Relaxed crystal structures

NaLa3GeS3 (I4132), relaxed in r2SCAN:
{"group": "I4_132", "cell": {"a": 12.04}, "sites": [["Ge", "8a", 0.125, 0.125, 0.125], ["Na", "8b", 0.875, 0.875, 0.875], ["La", "24g", 0.125, 0.1276, 0.3776], ["S", "24h", 0.125, 0.3722, 0.8778]]}

NaAc3GeS3 (Pm-3m), relaxed in r2SCAN:
{"group": "Pm-3m", "cell": {"a": 6.214}, "sites": [["Na", "1a", 0, 0, 0], ["Ge", "1b", 0.5, 0.5, 0.5], ["Ac", "3c", 0, 0.5, 0.5], ["S", "3d", 0.5, 0, 0]]}

MgGe2S2 (P-3m1), relaxed in r2SCAN:
{"group": "P-3m1", "cell": {"a": 3.996, "c": 7.779}, "sites": [["Mg", "1a", 0, 0, 0], ["S", "2d", "1/3", "2/3", 0.1629], ["Ge", "2d", "1/3", "2/3", 0.4502]]}

CaGeSCl (P-3m1), relaxed in r2SCAN:
{"group": "P-3m1", "cell": {"a": 4.143, "c": 14.094}, "sites": [["Ca", "2c", 0, 0, 0.2116], ["S", "2d", "1/3", "2/3", 0.3159], ["Ge", "2d", "1/3", "2/3", 0.4742], ["Cl", "2d", "1/3", "2/3", 0.8862]]}

Y2Ge3S3Br3 (P-31m), relaxed in r2SCAN:
{"group": "P-31m", "cell": {"a": 7.103, "c": 14.741}, "sites": [["Y", "4h", "1/3", "2/3", 0.2303], ["S", "6k", 0.3311, 0, 0.3233], ["Ge", "6k", 0.3345, 0, 0.4749], ["Br", "6k", 0.6384, 0, 0.1193]]}

SrGeSF (R-3m), relaxed in r2SCAN:
{"group": "R-3m", "cell": {"a": 4.202, "c": 35.324}, "sites": [["Sr", "6c", 0, 0, 0.3806], ["F", "6c", 0, 0, 0.3103], ["S", "6c", 0, 0, 0.0935], ["Ge", "6c", 0, 0, 0.1566]]}

LiGeS (R-3m), relaxed in r2SCAN:
{"group": "R-3m", "cell": {"a": 4.106, "c": 24.889}, "sites": [["Li", "6c", 0, 0, 0.3763], ["S", "6c", 0, 0, 0.2718], ["Ge", "6c", 0, 0, 0.1821]]}
